Relaxed structures from a DFT study of interstitial H near the interface of amorphous SiO2 on amorphous InGaZnO4 (model 2)

They can include metastable forms and reference structures, such as a clean host or a free molecule. Learned potentials proposed many of the starting structures, and made any amorphous part.

A periodic cell (Ga40HIn40O300Si70Zn40, charge -1), relaxed in HSE06:
491
Lattice="11 11 0 -11 11 0 0 0 26.7144" pbc="T T T"
In -2.657 5.667 0.043
In 0.001 9.049 0.079
O -7.449 9.066 0.119
O 3.54 9.081 0.124
O -4.077 12.376 0.062
O 6.945 12.379 0.128
In -2.678 16.665 0.098
In 0.015 20.002 0.096
Zn -2.018 12.122 0.171
Zn 9.001 12.098 0.204
O -3.77 3.877 0.519
O -3.814 14.875 0.51
Zn -0.312 3.479 0.614
Zn -0.35 14.485 0.631
O -4.245 6.871 0.724
O 6.71 6.877 0.711
O -4.172 9.435 0.918
O 6.825 9.443 0.907
Zn -5.122 11.095 0.936
O 9.749 10.51 0.979
O -1.259 10.553 0.971
Zn 5.874 11.092 0.982
Ga -8.448 10.55 1.095
Ga 2.538 10.562 1.1
Zn 2.705 7.598 1.24
Zn 2.743 18.566 1.224
O -1.205 7.861 1.355
O -1.157 18.802 1.385
O -1.516 2.357 1.731
Zn 2.315 2.605 1.732
O 4.009 6.292 1.721
O -1.587 13.367 1.688
O 4.052 17.25 1.706
O 1.462 9.204 1.797
O -6.765 11.031 1.8
O 4.214 11.035 1.815
Zn 2.247 13.65 1.75
O 1.479 20.207 1.794
O 0.946 4.083 2.02
O -1.942 5.316 2.047
O 0.899 15.14 2.023
O -9.371 11.88 2.139
O 1.597 11.9 2.115
O -2.03 16.302 2.108
Zn -0.175 17.386 2.228
Zn -0.258 6.511 2.302
In 8.52 9.176 2.268
In -2.462 9.252 2.277
Zn -0.449 0.728 2.423
Zn -0.476 11.832 2.421
In -3.087 3.417 2.59
In -5.21 6.676 2.596
In 5.79 6.655 2.603
In -3.147 14.429 2.6
O 1.51 6.854 2.923
O 3.507 14.371 2.944
O 1.625 17.872 2.858
O -7.528 14.366 3.004
In 2.888 5.311 3.214
In 2.932 16.302 3.247
O 7.468 7.674 3.442
O -4.433 12.987 3.369
O 6.606 13.016 3.369
O -3.498 7.649 3.456
Ga -6.425 10.292 3.483
Ga 4.53 10.284 3.506
O 8.933 10.797 3.518
O -2.048 10.851 3.535
O -4.212 5.076 3.647
Ga 1.601 8.623 3.623
Ga 1.674 19.595 3.604
O -7.438 8.784 3.735
O 3.492 8.791 3.729
O -4.316 16.05 3.655
Ga -2.479 5.979 3.796
O -4.631 10.194 3.785
O 6.324 10.208 3.783
In 0.108 3.628 3.851
In 0.062 14.835 3.921
Zn -6.205 13.43 4.029
Zn 4.8 13.414 3.983
Ga -2.435 16.876 4.002
O 0.154 1.643 4.226
Zn -9.094 11.819 4.242
Zn 1.895 11.875 4.194
O 0.197 12.793 4.216
O -0.496 17.061 4.235
O -1.837 4.035 4.368
O 4.391 6.291 4.446
O -0.904 6.682 4.399
Ga 7.362 11.647 4.387
Ga -3.633 11.677 4.424
O -1.956 14.891 4.39
O 4.495 17.296 4.438
O -7.154 11.64 4.506
O 3.822 11.671 4.493
O 0.911 10.074 4.595
O 0.919 20.993 4.594
O 1.532 4.67 5.11
Zn 6.83 8.64 5.13
Zn -4.121 8.681 5.123
Zn 10.076 11.106 5.134
Zn -0.852 11.234 5.112
O 1.701 15.646 5.138
Ga -5.291 16.158 5.336
Ga 5.775 16.153 5.33
Ga -7.266 7.739 5.471
O 1.718 7.837 5.514
Ga 3.672 7.758 5.455
H -2.546 17.522 5.459
O 1.808 18.785 5.532
O 8.59 12.324 5.632
O -6.454 14.671 5.615
O 4.62 14.659 5.575
O -2.392 12.311 5.678
O -5.967 9.029 5.996
O 4.971 9.061 5.977
In 0.247 6.366 6.117
O -2.742 9.556 6.149
O 8.283 9.553 6.08
In 0.345 17.287 6.141
Ga 2.756 3.643 6.155
O -4.347 6.723 6.153
Ga 2.856 14.613 6.184
O 6.38 6.713 6.277
O -4.854 11.988 6.265
O 6.125 11.976 6.288
O -8.654 12.831 6.289
In -1.995 3.224 6.376
O -3.935 4.224 6.421
O 2.442 12.808 6.391
In -1.992 14.221 6.427
O -3.939 15.233 6.394
Ga 1.104 20.479 6.442
Ga 1.07 9.515 6.45
In -6.703 11.092 6.525
In 4.243 11.127 6.534
O -0.004 11.011 6.907
O -0.003 21.969 6.9
O -1.447 5.303 7.077
O 3.762 6.797 7.069
O 3.962 17.708 7.053
O -1.39 16.27 7.174
Ga -3.234 16.849 7.203
Ga -3.252 5.787 7.337
O -8.31 9.9 7.268
O 2.651 9.919 7.296
Zn -3.175 11.361 7.289
Zn 7.803 11.365 7.264
Zn -4.846 13.725 7.27
Zn 6.153 13.696 7.288
Ga 0.876 1.49 7.404
O -0.153 3.004 7.373
Ga 0.913 12.493 7.441
O -0.117 14 7.402
O -0.118 19.313 7.413
Zn -5.431 7.753 7.506
O -0.142 8.359 7.468
Ga -1.944 19.833 7.54
Zn 5.403 7.76 7.557
Ga -1.965 8.838 7.601
O 2.776 4.132 7.917
O 2.882 15.127 7.936
O 8.053 13.263 8.129
O 1 6.109 8.202
O -2.969 13.258 8.154
O 1.087 17.086 8.195
O -2.768 18.394 8.296
Ga 2.894 5.962 8.4
O -2.777 7.378 8.36
Ga 2.987 16.962 8.389
Zn -0.106 4.527 8.579
O -6.6 11.624 8.607
O 4.384 11.631 8.635
Zn -0.086 15.523 8.624
O -2.647 10.108 8.819
O 8.366 10.108 8.762
Zn -7.691 13.517 8.884
Zn 3.316 13.492 8.908
O -5.616 14.097 9.004
O 5.428 14.068 9.039
O -3.816 16.272 9.006
O -3.817 5.254 9.083
O -5.582 8.74 9.078
O 5.37 8.765 9.11
O 1.629 12.448 9.138
O -9.375 12.464 9.087
Ga 0.619 7.839 9.249
In -7.456 9.707 9.172
In 3.497 9.733 9.195
Ga 0.647 18.806 9.216
O 2.516 7.761 9.602
O 2.557 18.751 9.565
Ga -2.401 2.7 9.804
O 4.146 5.784 9.807
Ga -2.315 6.193 9.842
Ga -2.416 13.702 9.824
O 4.18 16.783 9.837
Ga -2.325 17.185 9.766
Ga -5.34 15.702 9.875
Ga 5.649 15.656 9.94
Zn 9.819 10.577 9.994
O 0.471 20.556 10.035
O -1.512 4.393 10.133
O 0.46 9.585 10.084
Zn -1.205 10.581 10.059
O -1.052 1.507 10.192
O -1.072 12.511 10.226
O -1.539 15.384 10.162
O -0.7 18.061 10.212
O -0.712 7.098 10.269
In -3.986 8.983 10.32
In 7.033 8.992 10.265
In -5.7 12.381 10.39
In 5.289 12.36 10.424
Ga 0.679 1.986 10.544
Ga 0.657 12.988 10.567
O 1.043 3.773 10.931
O -7.314 13.615 10.862
O 3.713 13.65 10.88
O 1.03 14.782 10.921
Ga 3.657 7.084 11.15
O -7.555 10.54 11.059
O 3.456 10.561 11.094
O -3.666 13.157 11.113
O 7.367 13.167 11.112
O -3.155 18.156 11.137
O -3.158 7.147 11.195
Ga 3.673 18.083 11.156
O 6.098 10.648 11.301
O -4.935 10.66 11.303
O 8.718 9.749 11.508
O -2.317 9.746 11.562
Ga 2.751 3.885 11.693
In -9.464 10.086 11.734
Ga 2.73 14.889 11.702
O -5.068 15.77 11.712
In 1.542 10.103 11.773
O 5.925 15.754 11.769
Zn -0.421 4.678 11.919
O -5.736 7.875 11.909
O 5.252 7.86 11.902
Zn -0.457 15.673 11.915
O 0.905 1.078 12.117
O 0.895 12.091 12.143
In -1.367 18.947 12.204
O 2.98 5.662 12.25
In -1.374 7.956 12.263
O 2.671 8.252 12.319
O 2.982 16.665 12.257
O 2.67 19.246 12.298
In 7.643 11.413 12.416
In -3.41 11.409 12.46
Zn -4.098 14.409 12.666
Zn 6.924 14.392 12.689
In -4.336 17.44 12.742
In -4.339 6.431 12.783
In 4.367 9.632 12.764
In -6.642 9.655 12.754
O -0.261 17.314 12.83
O -0.26 6.309 12.856
Zn 1.427 7.04 13.196
Zn 1.429 18.03 13.18
O 0.271 9.058 13.326
O 0.277 20.064 13.291
O 2.636 3.401 13.469
O 6.197 12.818 13.488
O -4.812 12.854 13.512
O 2.608 14.412 13.478
O -0.657 3.447 13.627
O -2.924 4.718 13.579
O -0.672 14.445 13.629
O -2.934 15.721 13.568
O -8.574 10.473 13.8
O 2.408 10.482 13.825
O -2.857 18.583 13.806
In 0.967 2.106 13.885
O -2.864 7.578 13.851
O -2.076 11.656 13.901
O 8.945 11.679 13.879
In 0.952 13.111 13.91
O -5.421 10.49 14.17
O 5.556 10.467 14.192
In 3.466 5.088 14.27
In 3.465 16.087 14.274
O -5.726 6.215 14.435
O 5.281 6.205 14.412
Si 1.109 9.847 14.505
Si 1.117 20.845 14.473
Si -1.819 4.074 14.598
Si -1.838 15.073 14.594
Si 5.611 11.977 14.75
Si -5.394 11.993 14.761
O 0.138 11.05 15.034
O -10.846 11.054 15.002
O 2.164 6.492 15.088
O 2.159 17.494 15.08
Si -1.498 10.942 15.188
Si 9.517 10.948 15.159
O -6.845 12.538 15.241
O 4.172 12.553 15.234
Si -2.842 19.082 15.342
Si -2.855 8.081 15.385
O -2.016 9.442 15.406
O 8.987 9.451 15.354
O -2.672 2.999 15.467
O -2.692 13.999 15.46
O -6.989 8.228 15.621
O 4.024 8.218 15.613
O 1.639 2.452 15.738
Si -5.714 7.237 15.724
Si 5.299 7.225 15.702
O 1.417 19.899 15.742
O -1.127 4.99 15.768
O 6.596 8.142 15.789
O -4.42 8.157 15.82
O 1.428 8.898 15.767
O 1.646 13.443 15.754
O -1.142 15.982 15.768
O 6.598 12.121 16.041
Si 2.505 18.759 16.044
Si 2.52 7.757 16.051
O -4.418 12.131 16.061
Si -7.837 13.416 16.137
Si 3.174 13.415 16.139
O 3.871 3.989 16.165
O 3.871 14.993 16.166
O -2.201 7.166 16.523
O -1.84 11.748 16.536
O 9.176 11.739 16.517
Si -3.03 12.83 16.512
Si 7.981 12.818 16.502
O -2.169 18.185 16.483
O -5.917 6.227 16.973
O 5.102 6.216 16.953
Si -1.595 5.798 17.092
Si -1.607 16.809 17.08
Si 4.654 4.744 17.428
Si 4.661 15.741 17.429
O 2.559 7.496 17.628
O 2.531 18.496 17.62
O -7.818 12.956 17.673
O 3.198 12.956 17.675
O 5.943 14.896 17.82
O -2.708 4.999 17.945
O -5.08 14.889 17.854
O -2.749 16.036 17.922
O -3.051 13.397 18.022
O 7.945 13.367 18.02
O -0.434 6.18 18.151
O -0.453 17.177 18.153
O 0.771 0.786 18.41
O 0.784 11.785 18.411
Si -3.599 3.791 18.518
Si -3.606 14.815 18.524
O 3.653 4.844 18.662
O 3.672 15.811 18.674
Si -8.958 12.768 18.79
Si 2.051 12.772 18.789
Si 2.585 7.919 19.184
O -1.097 9.779 19.247
Si 2.577 18.908 19.18
O -1.11 20.777 19.249
O 1.429 3.181 19.27
O 1.43 14.182 19.269
O -8.008 9.445 19.422
O 3 9.457 19.419
Si -0.111 11.053 19.56
Si 10.876 11.052 19.558
Si -0.13 6.552 19.704
Si -0.141 17.545 19.705
O 1.14 7.537 19.767
O 1.138 18.519 19.772
O 3.652 7.057 20.015
O -8.082 12.065 19.961
O 2.925 12.075 19.965
O 3.657 18.044 19.992
O -3.672 3.834 20.122
O -3.649 14.86 20.13
Si 3.811 5.468 20.155
Si 3.809 16.457 20.159
O -1.054 1.137 20.34
O -1.044 12.137 20.34
O -1.291 7.433 20.426
O -1.295 18.433 20.431
O 0.149 5.152 20.488
Si -8.421 10.587 20.505
Si 2.59 10.596 20.506
O 0.131 16.142 20.485
Si -1.681 8.998 20.589
O -10.017 10.504 20.618
O 0.994 10.51 20.625
Si -1.685 19.996 20.596
Si 1.281 3.999 20.658
O 5.272 5.274 20.733
Si 1.271 14.997 20.658
O 5.26 16.261 20.763
O -3.27 9.06 20.946
O 2.671 4.751 21.033
O 7.729 9.056 20.964
O 2.655 15.759 21.033
Si -4.512 15.45 21.369
Si 6.495 15.444 21.369
O 1.002 2.882 21.788
O -1.151 9.988 21.817
O 9.85 9.99 21.819
Si -1.58 11.597 21.779
Si 9.416 11.597 21.782
O 0.996 13.884 21.792
O -7.772 10.429 21.944
O 3.248 10.436 21.939
O -3.198 11.542 21.879
O 7.798 11.538 21.889
O -3.612 5.462 22.209
Si -3.717 10.016 22.21
Si 7.29 10.011 22.233
O -5.168 14.252 22.223
O -5.306 9.882 22.299
O 5.703 9.862 22.335
O 5.875 14.254 22.257
O -3.642 16.451 22.25
O -0.948 1.533 22.924
O -0.949 12.529 22.927
Si -6.573 10.591 22.989
Si 4.434 10.592 23
Si 0.471 2.278 23.179
Si 0.466 13.282 23.185
O -6.148 12.102 23.335
O 4.878 12.099 23.339
O -1.357 5 23.395
O -2.179 7.403 23.352
O -1.372 16.005 23.414
O -2.203 18.402 23.367
Si -2.723 5.877 23.49
Si -2.742 16.875 23.522
Si -5.727 13.629 23.584
Si 5.308 13.618 23.607
O -3.113 9.734 23.695
O 7.912 9.746 23.714
O -9.616 12.224 24.017
O 1.388 12.234 24.02
O 0.481 3.491 24.226
O 3.956 14.347 24.174
O -7.081 14.354 24.154
O 0.462 14.493 24.232
O 0.948 6.015 24.3
O -7.06 9.893 24.345
O 0.948 17.003 24.305
Si -2.103 8.655 24.378
O 3.913 9.909 24.35
Si -2.099 19.647 24.398
Si -0.213 4.903 24.505
Si -0.227 15.905 24.521
O -4.575 13.815 24.714
O 6.457 13.781 24.744
O 3.231 7.361 24.797
O -0.666 9.143 24.844
O 3.237 18.35 24.788
O -3.458 5.617 24.871
O -3.461 16.622 24.91
O -0.652 20.109 24.861
Si 2.075 6.392 25.399
O 5.601 8.329 25.448
Si -6.968 8.651 25.361
Si 4.02 8.667 25.366
Si 2.085 17.375 25.392
O -5.39 8.303 25.463
Si 1.198 1.276 25.645
Si 1.204 12.287 25.649
Si 3.442 3.523 25.689
Si 3.468 14.516 25.705
O -2.814 8.168 25.776
O -2.817 19.175 25.797
O 2.784 4.978 25.899
O 2.803 15.97 25.897
O -0.782 4.899 26.039
O -0.793 15.914 26.058
O -0.233 1.814 26.163
O 2.339 2.4 26.236
O -9.436 10.832 26.249
O 1.551 10.833 26.247
O -0.223 12.829 26.168
O 2.359 13.395 26.239
Si -4.674 13.849 26.336
Si 6.351 13.839 26.365
Si -4.223 8.222 26.547
Si 6.758 8.228 26.541
O 1.335 7.16 26.605
O -6.273 14.134 26.632
O 1.354 18.14 26.605
O 4.756 14.14 26.651
